Relaxed structures from a DFT study of a free-standing (111) film of 5 cation layers cut from monoclinic (P21/c) Hf0.5Zr0.5O2; Hf and Zr in alternate planes, with 4 × (O replaced by NH) on each face per 49 Å² cell

They can include metastable forms, forms that only their symmetry keeps from distorting, and reference structures, such as a clean host or a free molecule. Many lattices were held, and may come from another functional. Learned potentials proposed many of the starting structures, and made any amorphous part.

A film (8 H, 10 Hf, 8 N, 32 O and 10 Zr atoms), relaxed in r2SCAN+rVV10:
68
Lattice="7.2949 0 0 -3.1298 6.7151 0 0 0 29.8" pbc="T T F"
H -0.48 6.168 7.021
H 1.728 5.262 7.24
H 3.633 2.15 7.43
H -1.958 5.632 7.429
N -1.063 5.921 7.815
N 1.823 5.339 8.253
O -0.254 1.032 8.388
N 3.561 2.015 8.446
Zr 5.254 0.619 9.142
Zr 1.599 1.134 9.18
Hf 3.173 4.035 9.447
Hf -0.063 4.725 9.442
N 1.275 3.133 9.796
O 5.274 4.185 9.782
O 0.1 6.613 10.218
O 2.954 5.841 10.484
O 5.593 1.615 10.9
O 1.086 0.868 11.192
O 3.334 3.253 11.364
O -0.141 4.408 11.602
Zr 5.294 3.378 11.91
Zr 1.367 2.888 11.993
Hf 6.511 0.184 12.179
Hf -0.495 6.453 12.278
O -2.401 5.462 12.614
O 1.477 6.571 12.802
O -0.471 2.176 13.018
O 2.361 1.47 13.296
O 1.901 3.971 13.692
O 4.68 3.211 13.975
O -0.425 5.549 14.209
O 3.455 6.657 14.388
Zr -2.34 5.18 14.845
Zr 1.549 5.676 14.769
Hf 2.815 2.531 14.986
Hf 6.216 2.028 15.059
O 4.306 1.073 15.433
O 0.905 2.147 15.584
O 3.088 4.482 15.877
O -1.381 3.728 16.14
O -1.849 6.224 16.54
O 0.94 5.518 16.833
O 6.299 1.123 16.987
O 2.866 2.263 17.211
Zr 0.968 1.254 17.548
Zr 4.393 0.811 17.65
Hf -0.893 4.813 17.838
Hf 2.477 4.323 17.923
O 0.605 3.323 18.219
O 4.453 4.426 18.437
O 2.519 0.109 18.656
O 2.236 6.084 18.919
O 4.857 1.853 19.352
O 0.38 1.093 19.628
O 2.503 3.532 20.001
N -0.811 4.58 20.041
Zr 0.545 3.006 20.399
Zr 4.604 3.68 20.405
Hf -1.126 6.586 20.642
Hf 5.666 0.383 20.661
N 4.211 5.746 21.387
O 0.745 6.659 21.381
N 5.962 2.338 21.599
N 1.605 1.724 22.004
H 2.492 2 22.418
H 4.139 5.596 22.4
H 6.046 2.427 22.612
H 0.996 1.478 22.779

A film (8 H, 10 Hf, 8 N, 32 O and 10 Zr atoms), relaxed in r2SCAN+rVV10:
68
Lattice="7.2949 0 0 -3.1298 6.7151 0 0 0 29.7" pbc="T T F"
H -0.472 6.179 6.982
H 1.737 5.275 7.204
H 3.644 2.161 7.393
H -1.95 5.644 7.392
N -1.054 5.932 7.777
N 1.832 5.35 8.217
O -0.247 1.042 8.353
N 3.571 2.026 8.409
Zr 5.26 0.63 9.108
Zr 1.607 1.145 9.142
Hf 3.183 4.046 9.41
Hf -0.055 4.735 9.405
O 5.282 4.2 9.746
N 1.284 3.144 9.759
O 0.108 6.624 10.18
O 2.961 5.851 10.449
O 5.605 1.629 10.863
O 1.096 0.879 11.154
O 3.344 3.26 11.326
O -0.132 4.418 11.564
Zr 5.302 3.391 11.88
Zr 1.377 2.899 11.955
Hf 6.521 0.196 12.14
Hf -0.488 6.462 12.238
O -2.392 5.476 12.578
O 1.486 6.583 12.762
O -0.46 2.188 12.983
O 2.367 1.477 13.262
O 1.922 3.981 13.65
O 4.691 3.224 13.942
O -0.412 5.549 14.166
O 3.462 6.673 14.35
Zr 1.56 5.686 14.72
Zr -2.329 5.206 14.819
Hf 2.825 2.538 14.949
Hf 6.23 2.036 15.022
O 4.318 1.082 15.392
O 0.914 2.168 15.552
O 3.088 4.491 15.847
O -1.385 3.745 16.103
O -1.819 6.249 16.493
O 0.951 5.545 16.787
O 6.303 1.127 16.957
O 2.903 2.266 17.185
Zr 0.966 1.309 17.549
Zr 4.4 0.806 17.605
Hf -0.872 4.806 17.771
Hf 2.447 4.316 17.875
N 0.607 3.347 18.266
O 4.489 4.42 18.462
O 2.526 0.09 18.658
O 2.256 6.078 18.898
O 4.856 1.844 19.332
O 0.39 1.064 19.647
O 2.53 3.538 20.099
O -0.829 4.623 20.071
Zr 0.549 3.019 20.337
Zr 4.54 3.655 20.357
Hf 5.671 0.378 20.629
Hf -1.151 6.632 20.642
O 0.745 6.628 21.342
N 4.244 5.74 21.374
N 5.955 2.372 21.546
N 1.617 1.7 21.97
H 2.473 2.016 22.417
H 4.165 5.554 22.38
H 6.058 2.48 22.557
H 0.969 1.47 22.718

A film (8 H, 10 Hf, 8 N, 32 O and 10 Zr atoms), relaxed in r2SCAN+rVV10:
68
Lattice="7.2949 0 0 -3.1298 6.7151 0 0 0 29.7" pbc="T T F"
H -0.471 6.184 6.975
H 1.738 5.28 7.196
H 3.644 2.168 7.386
H -1.949 5.65 7.386
N -1.053 5.938 7.771
N 1.833 5.355 8.209
O -0.245 1.046 8.345
N 3.572 2.033 8.402
Zr 5.262 0.635 9.099
Zr 1.609 1.151 9.136
Hf 3.183 4.052 9.404
Hf -0.054 4.743 9.398
O 5.284 4.205 9.74
N 1.284 3.15 9.752
O 0.11 6.631 10.174
O 2.961 5.857 10.442
O 5.607 1.635 10.854
O 1.097 0.886 11.148
O 3.344 3.266 11.319
O -0.13 4.427 11.557
Zr 1.376 2.907 11.949
Zr 5.304 3.397 11.867
Hf 6.523 0.204 12.134
Hf -0.485 6.472 12.234
O -2.39 5.481 12.57
O 1.487 6.595 12.757
O -0.462 2.198 12.974
O 2.364 1.487 13.257
O 1.92 3.995 13.643
O 4.691 3.233 13.933
O -0.41 5.56 14.162
O 3.468 6.681 14.341
Zr 1.564 5.697 14.722
Zr -2.327 5.203 14.803
Hf 2.823 2.557 14.939
Hf 6.225 2.05 15.017
O 4.312 1.094 15.382
O 0.908 2.184 15.541
O 3.102 4.51 15.834
O -1.381 3.748 16.106
O -1.822 6.258 16.487
O 0.954 5.534 16.787
O 6.308 1.125 16.94
O 2.872 2.294 17.156
Zr 0.974 1.286 17.503
Zr 4.382 0.829 17.589
Hf -0.879 4.845 17.793
Hf 2.492 4.348 17.886
O 0.619 3.357 18.182
O 4.464 4.482 18.405
O 2.522 0.136 18.613
O 2.205 6.103 18.906
O 4.836 1.885 19.25
O 0.399 1.144 19.58
O 2.535 3.534 19.949
N -0.793 4.619 20.001
Zr 4.651 3.672 20.338
Zr 0.566 3.063 20.369
Hf 5.734 0.454 20.576
Hf -1.138 6.619 20.609
N 4.234 5.779 21.316
O 6.024 2.375 21.402
N 3.908 0.029 21.498
N 1.526 1.762 21.992
H 4.127 5.638 22.327
H 3.879 0.319 22.478
H 2.368 2.084 22.459
H 0.843 1.579 22.725
